Relaxed structures from a DFT study of interstitial H in amorphous In-Ga-Zn oxide (In:Ga:Zn = 2:1:2)

They can include metastable forms and reference structures, such as a clean host or a free molecule. Learned potentials proposed many of the starting structures, and made any amorphous part.

A periodic cell (Ga14HIn28O91Zn28, charge +1), relaxed in HSE06:
162
Lattice="12.7405 0 0 0 12.7405 0 0 0 12.7405" pbc="T T T"
O 5.905 7.278 0.057
Ga 8.078 11.636 0.246
Ga 3.195 1.48 0.341
O 2.202 12.615 0.326
In 1.709 4.889 0.456
O 1.27 9.667 0.527
O 0.003 3.681 0.688
In 11.155 5.456 0.737
O 11.874 12.009 0.652
O 0.373 6.515 1.033
O 9.706 7.127 1.045
Zn 4.228 7.671 1.018
Ga 8.317 2.436 1.076
O 2.894 3.23 1.084
O 7.828 0.512 1.219
O 10.142 1.885 1.297
In 7.607 6.534 1.257
O 9.363 10.868 1.368
O 3.321 5.926 1.502
In 4.748 4.149 1.552
In 5.856 0.626 1.844
O 8.679 4.239 1.863
O 6.43 2.7 1.954
In 0.197 10.766 1.998
O 7.595 8.516 2.074
In 10.143 0.004 2.211
O 3.803 0.972 2.171
In 9.634 8.928 2.182
O 6.255 5.445 2.378
O 11.769 8.991 2.429
O 4.503 8.705 2.61
In 12.705 3.242 2.721
O 11.342 4.867 2.694
Zn 0.126 7.287 2.814
Zn 3.391 11.885 2.801
O 5.377 11.596 2.929
O 0.967 1.513 3.145
Ga 7.131 3.992 3.183
O 1.925 10.72 3.246
In 6.263 9.468 3.315
Ga 9.904 3.893 3.371
O 11.622 11.785 3.353
O 4.076 3.704 3.616
In 2.958 5.679 3.577
Zn 2.927 9.013 3.591
O 1.835 7.449 3.726
In 2.847 1.928 3.787
O 1.268 4.443 3.909
O 8.972 0.054 3.976
O 11.21 2.475 4.05
O 8.431 2.889 3.96
Zn 12.345 0.6 4.205
O 9.568 9.153 4.323
Zn 11.525 9.247 4.473
O 12.159 7.291 4.65
Zn 8.973 11.03 4.642
H 0.752 4.653 4.706
O 9.608 5.29 4.672
O 3.351 12.602 4.731
O 7 10.687 4.859
O 6.562 4.431 4.977
O 6.641 7.999 5.01
O 6.06 1.409 5.15
In 5.416 12.158 5.132
O 3.815 6.085 5.34
In 8.209 1.366 5.368
Ga 11.093 6.055 5.429
In 1.89 11.205 5.455
In 4.94 3.141 5.564
Zn 1.099 7.962 5.609
O 2.901 9.336 5.62
O 0.143 9.86 5.678
O 2.924 2.466 5.833
In 5.808 6.251 5.846
O 0.365 12.699 5.842
Zn 11.184 2.906 5.93
Zn 8.348 4.479 5.933
In 8.562 7.98 5.879
O 12.076 4.716 6.193
O 9.969 11.291 6.354
Zn 6.161 9.415 6.465
O 9.309 2.843 6.57
O 10.314 7.24 6.63
O 5.116 10.946 6.798
Zn 2.958 5.366 6.883
O 7.723 6.137 6.902
In 1.633 1.3 6.962
In 11.899 11.156 7.049
O 7.614 0.103 7.108
O 4.85 4.543 7.177
Ga 3.298 8.516 7.219
O 12.489 2.373 7.271
O 1.961 7.236 7.296
O 5.05 7.745 7.301
O 7.94 9.416 7.344
Ga 8.521 11.223 7.44
O 2.206 11.93 7.52
Ga 0.04 4.248 7.87
O 6.955 2.776 8.103
O 1.825 4.587 8.159
O 4.695 0.703 8.288
Ga 6.484 0.977 8.34
In 11.133 7.698 8.427
O 11.948 9.515 8.44
Zn 8.891 2.892 8.489
In 4.021 11.415 8.456
Ga 5.747 4.051 8.675
O 12.109 12.316 8.715
O 12.265 6.033 8.836
Zn 8.261 6.096 8.783
O 3.357 9.459 8.78
O 1.71 1.449 9.051
Ga 5.301 7.291 9.076
In 11.72 1.511 9.182
O 8.756 11.125 9.229
Zn 1.257 12.253 9.235
O 9.667 1.393 9.403
O 6.332 5.7 9.45
In 1.611 6.317 9.418
O 9.323 7.602 9.488
O 12.25 3.542 9.563
O 9.176 4.525 9.573
Zn 8.103 9.279 9.553
Zn 3.592 1.459 9.716
O 3.727 6.736 9.844
O 6.226 8.623 9.892
O 4.891 3.098 9.953
O 6.944 0.486 10.089
Zn 12.69 9.813 10.135
Ga 8.748 12.726 10.13
Zn 11.294 5.03 10.352
Zn 3.168 8.53 10.482
O 3.909 11.835 10.541
Zn 1.097 2.813 10.608
O 1.212 8.094 10.573
O 1.032 11.237 10.828
Zn 3.597 4.07 11.079
O 1.833 4.88 11.113
O 12.408 1.485 11.264
Zn 5.564 12.444 11.294
O 2.794 2.196 11.37
Ga 8.767 4.28 11.387
Zn 6.135 5.857 11.475
Zn 5.962 2.621 11.626
O 11.407 6.558 11.626
In 9.65 7.73 11.634
O 11.324 9.283 11.617
O 8.287 9.258 11.659
O 9.325 12.215 11.767
O 8.098 5.919 11.916
In 6.192 9.16 11.931
O 7.836 2.855 12.039
O 10.467 4.071 12.016
O 3.98 9.152 12.149
In 2.691 10.838 12.097
O 5.153 4.39 12.246
Zn 0.439 12.717 12.154
Zn 10.692 10.939 12.298
In 0.18 8.098 12.408
O 5.079 1.153 12.591
Zn 11.349 2.389 12.584
O 6.38 11.157 12.55

A periodic cell (Ga14HIn28O91Zn28, charge -1), relaxed in r2SCAN:
162
Lattice="12.7405 0 0 0 12.7405 0 0 0 12.7405" pbc="T T T"
O 5.971 7.244 0.094
Ga 3.249 1.428 0.313
Ga 8.088 11.693 0.277
O 2.206 12.615 0.358
O 1.426 9.611 0.522
In 1.64 4.75 0.695
O 11.922 11.931 0.714
In 11.043 5.355 0.784
O 12.584 3.591 0.863
Zn 4.23 7.745 0.932
O 3.058 3.185 1.039
O 9.683 7.144 1.027
Ga 8.31 2.525 1.098
O 0.414 6.412 1.054
O 10.037 1.839 1.165
O 7.786 0.506 1.256
In 7.69 6.459 1.309
In 4.833 4.308 1.437
O 3.423 5.988 1.399
O 9.39 10.903 1.374
O 9.004 4.421 1.615
O 6.487 2.745 1.826
In 5.84 0.639 1.891
O 11.809 8.75 1.959
In 0.248 10.565 1.971
O 7.593 8.532 2.066
In 10.241 0 2.227
O 3.788 1.014 2.241
In 9.671 8.937 2.16
O 6.346 5.421 2.483
O 4.462 8.558 2.672
Zn 12.642 7.067 2.846
H 11.599 0.959 2.93
O 11.4 5.241 2.87
In 12.58 3.353 2.965
O 5.342 11.572 2.971
Zn 3.348 12.044 3.018
O 1.693 4.379 3.093
In 6.227 9.448 3.316
O 1.925 10.777 3.306
Ga 6.63 3.825 3.446
Ga 9.736 4.237 3.365
O 0.963 1.66 3.506
In 2.821 2.495 3.475
In 2.96 5.985 3.452
O 11.654 11.177 3.511
O 4.595 3.651 3.593
Zn 2.9 9.085 3.597
O 1.683 7.58 3.73
O 8.273 3.05 3.818
O 9.027 0.051 3.987
Zn 12.492 0.208 4.076
O 10.897 2.919 4.068
O 9.575 9.135 4.295
Zn 11.542 9.461 4.527
Zn 8.99 11.013 4.618
O 9.404 5.59 4.689
O 12.038 7.46 4.675
O 7.035 10.647 4.875
O 6.557 7.976 5.027
O 3.433 12.484 4.974
O 6.103 1.394 5.096
In 5.484 12.108 5.215
In 8.251 1.46 5.26
O 6.51 4.358 5.263
O 3.746 6.004 5.294
Ga 11.031 6.146 5.427
Zn 1.006 7.914 5.635
O 3.106 9.342 5.635
In 1.942 11.125 5.574
O 2.866 2.597 5.71
In 4.906 2.991 5.786
In 8.54 7.936 5.815
O 0.24 9.792 5.839
O 0.338 12.612 5.848
Zn 11.16 2.95 5.921
In 5.725 6.221 5.906
Zn 8.333 4.563 6.007
O 11.925 4.799 6.266
O 9.987 11.209 6.35
O 9.255 2.899 6.532
Zn 6.131 9.336 6.51
O 10.273 7.268 6.702
In 1.627 1.311 6.822
Zn 2.85 5.32 6.833
O 7.665 6.192 6.951
O 5.357 10.976 7.005
O 7.651 0.126 7.058
In 11.906 11.132 7.124
O 12.469 2.394 7.208
Ga 3.25 8.471 7.242
O 4.715 4.548 7.277
O 1.909 7.205 7.268
O 5 7.699 7.346
O 7.943 9.37 7.341
Ga 8.481 11.196 7.388
O 2.189 11.918 7.589
Ga 12.736 4.279 7.86
O 6.873 2.767 8.051
O 4.669 0.738 8.203
O 1.785 4.58 8.188
Ga 6.479 0.937 8.292
Zn 8.82 2.877 8.447
In 11.144 7.72 8.468
O 11.982 9.529 8.534
In 4.019 11.394 8.479
Ga 5.703 4.049 8.72
Zn 8.257 6.121 8.793
O 3.317 9.424 8.809
O 12.088 12.333 8.769
O 12.272 6.045 8.897
O 1.702 1.495 8.958
Ga 5.27 7.267 9.123
In 11.7 1.538 9.164
O 8.743 11.12 9.189
Zn 1.245 12.315 9.273
O 9.634 1.397 9.361
O 12.245 3.539 9.543
O 9.102 4.496 9.496
O 6.318 5.689 9.458
In 1.6 6.252 9.544
O 9.322 7.599 9.509
Zn 8.114 9.265 9.516
Zn 3.571 1.479 9.649
O 3.701 6.713 9.912
O 6.246 8.581 9.91
O 4.854 3.059 9.977
O 6.938 0.48 10.056
Ga 8.752 12.71 10.108
Zn 0.028 9.762 10.226
Zn 11.383 5.045 10.414
Zn 3.134 8.518 10.536
O 3.94 11.84 10.547
Zn 1.095 2.814 10.603
O 1.206 8.059 10.676
O 1.064 11.259 10.85
Zn 3.561 4.032 11.152
O 1.776 4.779 11.231
O 12.425 1.473 11.266
O 2.776 2.119 11.346
Ga 8.791 4.251 11.324
Zn 5.604 12.427 11.291
Zn 6.212 5.888 11.459
Zn 5.98 2.59 11.61
In 9.665 7.72 11.645
O 8.34 9.296 11.625
O 11.345 9.288 11.617
O 11.409 6.536 11.698
O 9.338 12.22 11.754
O 10.513 4.02 11.89
O 8.152 5.908 11.87
O 7.834 2.86 12.01
In 6.279 9.137 11.963
O 4.058 9.148 12.147
In 2.744 10.851 12.112
O 5.206 4.407 12.156
Zn 0.436 12.714 12.197
Zn 10.688 10.925 12.312
O 6.404 11.153 12.549
O 5.098 1.118 12.586
Zn 11.333 2.346 12.6
In 0.114 8.07 12.581

A periodic cell (Ga14HIn28O91Zn28, charge -1), relaxed in HSE06:
162
Lattice="12.7405 0 0 0 12.7405 0 0 0 12.7405" pbc="T T T"
O 5.973 7.263 0.086
Ga 3.256 1.424 0.301
Ga 8.097 11.693 0.279
O 2.229 12.605 0.336
O 1.402 9.619 0.5
In 1.641 4.757 0.695
O 11.938 11.948 0.746
O 12.587 3.609 0.845
In 11.035 5.359 0.77
Zn 4.24 7.743 0.948
O 3.062 3.195 1.008
O 0.438 6.423 1.033
O 9.661 7.149 1.026
Ga 8.335 2.501 1.093
O 7.77 0.508 1.224
O 10.054 1.789 1.169
In 7.674 6.487 1.297
In 4.831 4.298 1.448
O 3.434 5.978 1.432
O 9.396 10.901 1.383
O 9.026 4.386 1.622
In 5.842 0.645 1.875
O 6.516 2.729 1.851
O 11.796 8.749 1.98
In 0.252 10.549 1.969
O 7.598 8.531 2.092
O 3.791 1.015 2.219
In 9.667 8.932 2.168
In 10.259 12.72 2.269
O 6.363 5.406 2.451
O 4.472 8.61 2.66
O 11.412 5.271 2.827
Zn 12.629 7.056 2.842
In 12.576 3.35 2.926
O 5.367 11.6 2.958
Zn 3.366 12.03 2.997
O 1.686 4.35 3.091
H 11.364 1.026 3.232
O 0.945 1.625 3.347
In 6.231 9.459 3.31
O 1.928 10.768 3.287
In 2.798 2.465 3.445
Ga 6.652 3.83 3.434
Ga 9.754 4.274 3.364
In 2.933 5.949 3.466
O 11.67 11.178 3.491
O 4.58 3.623 3.568
Zn 2.893 9.073 3.59
O 1.689 7.557 3.714
O 8.29 3.099 3.886
O 8.939 0.044 3.974
Zn 12.517 0.208 4.063
O 10.937 3.008 4.085
O 9.57 9.142 4.296
Zn 11.54 9.461 4.517
Zn 8.961 11.015 4.633
O 9.429 5.616 4.693
O 12.053 7.46 4.691
O 7.002 10.639 4.873
O 3.444 12.449 4.944
O 6.57 7.973 5.028
O 6.091 1.404 5.153
O 6.478 4.378 5.239
In 5.481 12.119 5.208
In 8.233 1.459 5.269
O 3.766 5.963 5.278
Ga 11.037 6.171 5.459
Zn 1.026 7.947 5.622
O 3.048 9.319 5.632
In 1.951 11.132 5.57
O 2.849 2.536 5.663
In 4.869 3.018 5.733
In 8.54 7.938 5.818
O 0.232 9.82 5.833
O 0.372 12.621 5.839
Zn 11.141 2.984 5.946
In 5.732 6.233 5.896
Zn 8.322 4.548 5.957
O 11.895 4.824 6.322
O 9.995 11.224 6.349
O 9.242 2.887 6.54
Zn 6.145 9.354 6.498
O 10.273 7.307 6.71
In 1.613 1.311 6.834
Zn 2.867 5.372 6.868
O 7.67 6.182 6.938
O 5.307 10.967 6.971
O 7.654 0.114 7.072
In 11.909 11.133 7.117
O 12.473 2.406 7.213
Ga 3.251 8.477 7.245
O 4.709 4.515 7.269
O 1.92 7.208 7.254
O 4.993 7.69 7.334
O 7.95 9.384 7.329
Ga 8.504 11.201 7.4
O 2.209 11.923 7.583
Ga 0.003 4.282 7.878
O 6.89 2.763 8.097
O 4.69 0.719 8.236
O 1.782 4.603 8.202
Ga 6.492 0.936 8.303
Zn 8.832 2.871 8.463
In 11.147 7.725 8.475
O 11.971 9.534 8.535
In 4.024 11.394 8.48
Ga 5.702 4.042 8.712
O 12.107 12.355 8.729
Zn 8.26 6.109 8.784
O 3.324 9.428 8.801
O 1.711 1.5 8.948
O 12.273 6.063 8.923
Ga 5.266 7.261 9.108
In 11.709 1.54 9.168
O 8.762 11.112 9.192
Zn 1.251 12.314 9.259
O 9.654 1.383 9.366
O 6.309 5.687 9.45
O 12.244 3.538 9.548
O 9.114 4.498 9.515
O 9.333 7.589 9.512
Zn 8.12 9.257 9.519
Zn 3.577 1.513 9.628
In 1.594 6.238 9.578
O 3.694 6.716 9.89
O 6.237 8.575 9.896
O 4.861 3.073 9.986
O 6.956 0.46 10.057
Ga 8.766 12.699 10.112
Zn 0.02 9.759 10.231
Zn 11.349 5.044 10.402
Zn 3.133 8.513 10.522
O 3.961 11.787 10.55
Zn 1.093 2.812 10.614
O 1.203 8.049 10.677
O 1.064 11.261 10.84
Zn 3.569 4.013 11.184
O 1.788 4.779 11.245
O 12.429 1.465 11.264
O 2.779 2.112 11.339
Ga 8.788 4.255 11.341
Zn 5.61 12.414 11.29
Zn 6.208 5.886 11.46
Zn 5.99 2.593 11.618
In 9.662 7.722 11.649
O 8.322 9.261 11.615
O 11.349 9.288 11.638
O 11.389 6.537 11.708
O 9.344 12.193 11.751
O 10.508 4.021 11.897
O 8.142 5.902 11.883
In 6.26 9.141 11.934
O 7.843 2.859 12.019
O 4.044 9.145 12.142
In 2.738 10.844 12.097
O 5.216 4.406 12.177
Zn 0.448 12.709 12.204
Zn 10.704 10.93 12.35
O 6.426 11.134 12.537
O 5.102 1.117 12.578
Zn 11.333 2.347 12.6
In 0.116 8.066 12.572

A periodic cell (Ga14HIn28O91Zn28, charge -1), relaxed in r2SCAN:
162
Lattice="12.7405 0 0 0 12.7405 0 0 0 12.7405" pbc="T T T"
O 5.984 7.306 0.066
Ga 3.214 1.483 0.327
Ga 8.08 11.787 0.323
O 2.174 12.649 0.36
O 1.359 9.631 0.529
In 1.655 4.836 0.623
O 11.882 11.955 0.629
O 12.549 3.689 0.777
In 11.007 5.348 0.772
Zn 4.232 7.775 0.901
O 3.026 3.253 0.978
O 9.757 7.2 1.015
O 0.39 6.491 1.063
O 10.14 1.842 1.271
In 7.732 6.476 1.284
O 9.392 10.895 1.337
O 7.782 0.512 1.421
Ga 8.31 2.487 1.389
In 4.827 4.38 1.366
O 3.402 6.049 1.368
O 9.101 4.437 1.586
O 6.319 2.745 1.897
In 5.774 0.663 1.959
In 0.232 10.673 1.966
O 7.602 8.512 2.069
In 9.649 8.958 2.172
In 10.271 12.738 2.19
O 3.708 1.108 2.297
O 6.417 5.429 2.441
O 11.785 8.951 2.45
O 4.454 8.547 2.665
In 12.612 3.444 2.904
O 11.401 5.214 2.884
Zn 0.022 7.06 2.874
O 5.244 11.598 2.99
O 1.693 4.434 3.115
Zn 3.271 12.132 3.054
Ga 9.779 4.146 3.345
In 6.217 9.348 3.35
O 1.908 10.795 3.306
O 11.718 11.735 3.347
O 0.984 1.759 3.463
O 8.264 2.927 3.534
Ga 6.54 3.84 3.454
O 4.472 3.992 3.477
In 3.116 5.926 3.501
In 2.881 2.623 3.558
Zn 2.877 9.092 3.564
O 1.782 7.52 3.743
O 9.106 0.003 3.955
O 10.961 2.736 3.972
Zn 12.676 0.383 4.139
O 9.574 9.114 4.317
Zn 11.542 9.217 4.493
Zn 8.98 10.984 4.625
O 9.425 5.434 4.688
O 12.145 7.289 4.71
O 7.026 10.607 4.821
O 6.1 1.326 4.941
O 6.531 7.899 5.037
O 3.365 12.555 5.03
In 8.237 1.398 5.147
In 5.445 12.057 5.173
O 6.528 4.213 5.268
Ga 11.037 6.044 5.408
O 3.699 5.979 5.453
Zn 1.068 7.849 5.641
O 3.049 9.32 5.629
In 1.921 11.099 5.583
O 0.159 9.803 5.727
O 3.045 2.707 5.842
In 8.505 7.89 5.827
Zn 11.181 2.847 5.867
O 0.389 12.627 5.904
In 5.697 6.115 6.021
Zn 8.356 4.518 6.057
In 5.186 2.734 6.231
O 11.933 4.687 6.21
O 9.983 11.197 6.333
O 9.249 2.765 6.389
Zn 6.115 9.288 6.517
O 10.291 7.254 6.613
Zn 3.003 4.722 6.718
In 1.735 1.278 6.847
O 7.652 6.151 6.924
O 5.315 10.936 6.941
O 7.611 0.009 6.98
In 11.888 11.103 7.1
O 12.511 2.337 7.182
O 4.99 7.74 7.334
Ga 3.233 8.465 7.254
O 7.94 9.335 7.343
O 1.79 7.355 7.382
Ga 8.501 11.15 7.391
O 4.904 4.496 7.453
O 2.207 11.875 7.6
O 6.789 2.611 7.769
Ga 12.737 4.24 7.82
O 4.686 0.758 8.077
O 1.791 4.541 8.119
H 9.622 4.664 8.211
Ga 6.518 0.825 8.262
Zn 8.846 2.923 8.355
In 11.135 7.64 8.411
O 11.891 9.495 8.513
In 4.046 11.385 8.465
Zn 8.38 5.848 8.757
O 3.348 9.446 8.816
O 12.098 12.291 8.768
Ga 6.039 4.033 8.923
O 12.304 6.004 8.864
O 1.776 1.469 8.959
In 11.697 1.51 9.123
Ga 5.264 7.385 9.126
O 8.789 11.092 9.188
O 9.622 1.388 9.273
Zn 1.261 12.303 9.261
In 1.676 6.307 9.351
O 12.277 3.502 9.509
O 6.331 5.903 9.455
O 9.324 7.447 9.483
Zn 8.119 9.198 9.486
Zn 3.654 1.438 9.672
O 7.86 3.953 9.76
O 3.704 6.783 9.917
O 6.178 8.787 9.868
O 6.941 0.422 10.022
O 4.975 2.989 10.007
Ga 8.77 12.699 10.079
Zn 12.729 9.781 10.17
Zn 11.575 5.019 10.465
Zn 3.125 8.559 10.54
O 3.928 11.955 10.508
Zn 1.137 2.805 10.551
O 1.2 8.09 10.59
O 1.056 11.248 10.839
Zn 3.602 4.037 11.082
O 12.408 1.494 11.237
O 1.805 4.814 11.161
O 2.801 2.135 11.326
Zn 5.598 12.454 11.315
Zn 6.24 5.972 11.412
Ga 8.609 4.112 11.459
In 9.687 7.665 11.606
O 8.367 9.237 11.56
O 11.354 9.257 11.646
Zn 6.005 2.588 11.705
O 10.416 3.994 11.71
O 11.457 6.496 11.702
O 9.314 12.264 11.761
O 8.178 5.876 11.928
In 6.3 9.191 11.935
O 5.245 4.461 12.102
In 2.723 10.891 12.116
Zn 0.415 12.73 12.142
O 4.042 9.222 12.152
O 7.815 2.726 12.318
Zn 10.629 10.898 12.273
Zn 11.281 2.381 12.545
In 0.201 8.042 12.454
O 5.066 1.095 12.647
O 6.433 11.19 12.555

A periodic cell (Ga14HIn28O91Zn28, charge -1), relaxed in HSE06:
162
Lattice="12.7405 0 0 0 12.7405 0 0 0 12.7405" pbc="T T T"
O 5.992 7.331 0.066
Ga 3.204 1.495 0.317
Ga 8.067 11.787 0.335
O 2.18 12.649 0.344
O 1.339 9.642 0.515
In 1.653 4.856 0.617
O 11.879 11.929 0.618
O 12.552 3.705 0.79
In 11.01 5.354 0.781
O 3.047 3.303 0.881
Zn 4.243 7.791 0.91
O 9.759 7.205 1.017
O 0.413 6.51 1.057
O 10.134 1.812 1.271
In 7.743 6.473 1.28
O 9.376 10.883 1.349
O 7.757 0.513 1.416
Ga 8.317 2.475 1.398
In 4.823 4.395 1.374
O 3.412 6.064 1.391
O 9.128 4.435 1.592
In 5.748 0.696 1.94
O 6.316 2.749 1.899
In 0.224 10.667 1.963
O 7.625 8.47 2.103
In 9.652 8.948 2.185
In 10.266 12.72 2.185
O 3.668 1.162 2.276
O 6.432 5.423 2.426
O 11.776 8.961 2.47
O 4.463 8.604 2.659
In 12.625 3.463 2.906
O 11.422 5.234 2.878
Zn 0.022 7.06 2.88
O 5.224 11.684 2.976
Zn 3.254 12.162 3.034
O 1.714 4.419 3.103
Ga 9.792 4.15 3.345
O 1.899 10.802 3.291
O 11.735 11.771 3.316
Ga 6.543 3.845 3.448
In 6.244 9.267 3.377
O 0.985 1.795 3.501
O 8.265 2.927 3.52
O 4.471 3.987 3.464
In 3.106 5.913 3.508
In 2.885 2.624 3.601
Zn 2.867 9.097 3.559
O 1.793 7.51 3.738
O 10.979 2.768 3.969
O 9.107 12.735 3.952
Zn 12.686 0.397 4.143
O 9.559 9.106 4.325
Zn 11.53 9.199 4.51
Zn 8.952 10.979 4.636
O 9.446 5.42 4.697
O 12.157 7.287 4.731
O 6.991 10.596 4.784
O 6.109 1.316 4.986
O 3.347 12.555 5.011
In 8.235 1.393 5.122
O 6.543 7.88 5.056
In 5.421 12.057 5.134
O 6.528 4.209 5.263
O 3.72 5.949 5.443
Ga 11.043 6.048 5.422
Zn 1.087 7.88 5.641
O 2.992 9.307 5.635
In 1.916 11.11 5.574
O 0.147 9.828 5.727
O 3.065 2.688 5.859
Zn 11.164 2.863 5.875
In 8.506 7.891 5.85
O 0.394 12.633 5.905
In 5.7 6.104 6.033
Zn 8.364 4.514 6.06
O 11.926 4.691 6.23
In 5.209 2.729 6.251
O 9.986 11.183 6.335
O 9.234 2.734 6.37
Zn 6.115 9.297 6.527
O 10.289 7.258 6.62
Zn 3.021 4.701 6.728
In 1.718 1.279 6.848
O 7.646 6.154 6.924
O 5.266 10.935 6.89
O 7.624 12.732 6.999
In 11.885 11.102 7.101
O 12.505 2.339 7.187
O 4.984 7.74 7.327
Ga 3.23 8.473 7.264
O 7.937 9.345 7.337
O 1.795 7.363 7.392
Ga 8.523 11.151 7.408
O 4.92 4.479 7.458
O 2.213 11.883 7.585
O 6.794 2.606 7.796
Ga 12.735 4.236 7.827
O 4.704 0.754 8.076
O 1.781 4.558 8.112
H 9.598 4.633 8.13
Ga 6.529 0.812 8.262
Zn 8.838 2.902 8.355
In 11.139 7.636 8.412
In 4.045 11.399 8.443
O 11.882 9.49 8.509
O 12.105 12.306 8.742
Zn 8.366 5.847 8.761
O 3.364 9.465 8.808
O 1.785 1.472 8.941
Ga 6.042 4.025 8.945
O 12.303 6.011 8.879
In 11.693 1.51 9.128
Ga 5.258 7.378 9.116
O 8.812 11.079 9.197
Zn 1.263 12.307 9.245
O 9.627 1.375 9.283
In 1.677 6.309 9.345
O 12.268 3.498 9.506
O 6.312 5.896 9.463
O 9.342 7.428 9.488
Zn 8.128 9.189 9.496
Zn 3.663 1.443 9.659
O 7.881 3.98 9.767
O 3.692 6.8 9.895
O 6.181 8.77 9.86
O 6.947 0.397 10.016
O 4.985 2.986 10.029
Ga 8.771 12.686 10.087
Zn 12.727 9.769 10.168
Zn 1.134 2.8 10.543
Zn 11.591 5.021 10.48
Zn 3.121 8.567 10.525
O 3.931 11.947 10.487
O 1.197 8.084 10.59
O 1.06 11.245 10.822
Zn 3.596 4.005 11.143
O 12.403 1.491 11.236
O 1.801 4.816 11.163
O 2.791 2.113 11.309
Zn 5.593 12.445 11.312
Zn 6.246 5.977 11.423
Ga 8.617 4.117 11.473
In 9.695 7.657 11.612
O 8.361 9.201 11.556
O 11.354 9.243 11.646
Zn 6.008 2.6 11.735
O 10.42 4.001 11.72
O 11.456 6.493 11.725
O 9.296 12.242 11.767
O 8.18 5.875 11.944
In 6.292 9.192 11.911
O 5.257 4.472 12.119
O 4.028 9.239 12.14
In 2.712 10.897 12.105
Zn 0.408 12.715 12.136
O 7.823 2.739 12.333
Zn 10.614 10.881 12.28
In 0.206 8.043 12.446
O 6.442 11.172 12.535
O 5.056 1.095 12.641
Zn 11.284 2.391 12.555

A periodic cell (Ga14HIn28O91Zn28, charge -1), relaxed in r2SCAN:
162
Lattice="12.7405 0 0 0 12.7405 0 0 0 12.7405" pbc="T T T"
Ga 8.097 11.247 0.049
O 5.899 7.251 0.061
Ga 3.284 1.405 0.357
O 2.237 12.596 0.417
O 1.279 9.678 0.547
In 1.608 4.785 0.729
In 11.153 5.575 0.664
O 11.918 12.05 0.741
Ga 8.237 2.022 0.864
O 12.511 3.733 0.884
O 0.415 6.555 0.944
O 9.712 7.284 0.905
O 7.75 0.221 1.029
Zn 4.188 7.65 0.988
O 2.96 3.128 1.09
O 10.025 1.781 1.268
In 7.629 6.553 1.289
O 9.449 10.739 1.269
O 3.371 5.92 1.422
In 4.785 4.201 1.521
O 6.723 2.601 1.937
In 5.907 0.528 1.975
O 8.727 4.805 2.007
O 7.609 8.522 2.129
In 0.211 10.698 2.06
In 10.104 12.593 2.166
O 3.832 1.011 2.306
In 9.686 8.884 2.255
O 6.223 5.424 2.379
O 11.815 8.922 2.512
O 4.46 8.599 2.644
O 11.336 5.704 2.727
Zn 12.723 7.117 2.903
In 12.325 3.457 3.017
O 5.355 11.52 3.018
Ga 7.275 4.023 3.116
O 1.464 4.399 3.063
Zn 3.377 12.027 3.074
O 0.685 1.631 3.238
In 6.213 9.437 3.342
O 1.924 10.767 3.328
In 2.568 2.456 3.373
Ga 9.952 4.574 3.391
O 11.53 11.595 3.414
O 4.191 3.805 3.55
In 2.947 5.79 3.514
Zn 2.863 9.039 3.546
O 1.743 7.489 3.696
O 8.67 12.678 3.748
H 10.44 1.993 3.999
O 8.717 3.137 3.993
Zn 12.382 0.373 4.25
O 9.608 9.12 4.39
Zn 11.581 9.269 4.53
Zn 8.975 10.999 4.607
O 10.736 1.454 4.754
O 9.506 5.727 4.836
O 6.591 4.359 4.931
O 12.194 7.339 4.91
O 7.029 10.586 4.93
O 6.173 1.376 5.002
O 6.606 7.912 5.005
O 3.483 12.404 5.024
In 8.361 1.386 5.253
O 3.732 6.077 5.349
In 5.547 12.108 5.281
In 4.927 3.018 5.417
O 2.846 2.513 5.605
In 1.95 11.107 5.607
Ga 11.119 6.144 5.705
Zn 1.146 7.928 5.677
O 2.941 9.216 5.656
In 5.763 6.142 5.812
In 8.583 7.811 5.82
O 0.178 9.854 5.775
Zn 8.343 4.465 5.925
O 0.422 12.62 5.92
Zn 11.135 2.837 6.051
O 11.9 4.632 6.322
O 9.949 11.374 6.314
Zn 6.181 9.28 6.483
O 9.244 2.889 6.642
Zn 2.916 5.242 6.849
In 1.718 1.296 6.884
O 7.649 6.072 6.945
O 10.252 7.228 6.907
O 7.575 0.088 7.03
O 5.328 10.881 7.002
O 4.819 4.425 7.105
In 11.869 11.171 7.085
O 12.526 2.318 7.307
O 5.06 7.633 7.323
Ga 3.324 8.407 7.261
O 7.986 9.335 7.314
O 1.978 7.145 7.372
Ga 8.458 11.182 7.352
O 2.244 11.883 7.637
Ga 0.039 4.179 7.913
O 6.95 2.734 8.192
O 1.837 4.493 8.19
O 4.69 0.69 8.275
Ga 6.494 0.932 8.329
Zn 8.877 2.904 8.543
O 11.927 9.543 8.491
In 4.069 11.357 8.526
Ga 5.703 4.005 8.641
In 11.169 7.704 8.644
Zn 8.266 6.098 8.782
O 3.398 9.382 8.807
O 12.102 12.264 8.823
O 12.298 5.99 8.857
O 1.719 1.475 9.018
Ga 5.292 7.196 9.099
In 11.746 1.486 9.235
O 8.715 11.108 9.157
Zn 1.288 12.296 9.282
O 9.672 1.376 9.404
Zn 8.041 9.271 9.421
O 6.322 5.624 9.455
In 1.621 6.228 9.481
O 12.232 3.516 9.612
O 9.194 4.545 9.593
O 9.245 7.644 9.559
Zn 3.582 1.476 9.682
O 4.81 3.102 9.944
O 3.735 6.66 9.931
O 6.245 8.541 9.878
O 6.943 0.439 10.093
Zn 12.697 9.944 10.136
Ga 8.763 12.688 10.101
Zn 11.243 5.01 10.347
O 1.196 8.098 10.519
Zn 3.129 8.484 10.492
O 3.947 11.773 10.604
Zn 1.105 2.835 10.681
O 1.052 11.302 10.897
Zn 3.55 4.048 11.164
O 1.772 4.785 11.243
Zn 5.594 12.426 11.35
O 12.42 1.516 11.355
O 2.805 2.1 11.386
Ga 8.74 4.292 11.412
Zn 5.937 2.567 11.549
Zn 6.126 5.826 11.482
O 11.362 6.62 11.499
In 9.623 7.882 11.633
O 11.353 9.343 11.589
O 8.218 9.451 11.708
O 9.354 12.154 11.726
O 8.061 5.92 11.913
In 6.098 9.111 11.89
O 7.829 2.79 11.951
O 10.434 4.086 12.043
O 5.185 4.32 12.225
O 3.92 9.068 12.169
In 2.714 10.825 12.155
Zn 0.497 0.046 12.254
Zn 10.813 11.01 12.3
In 0.208 8.107 12.37
O 6.269 11.062 12.572
O 5.137 1.131 12.652
Zn 11.343 2.428 12.692
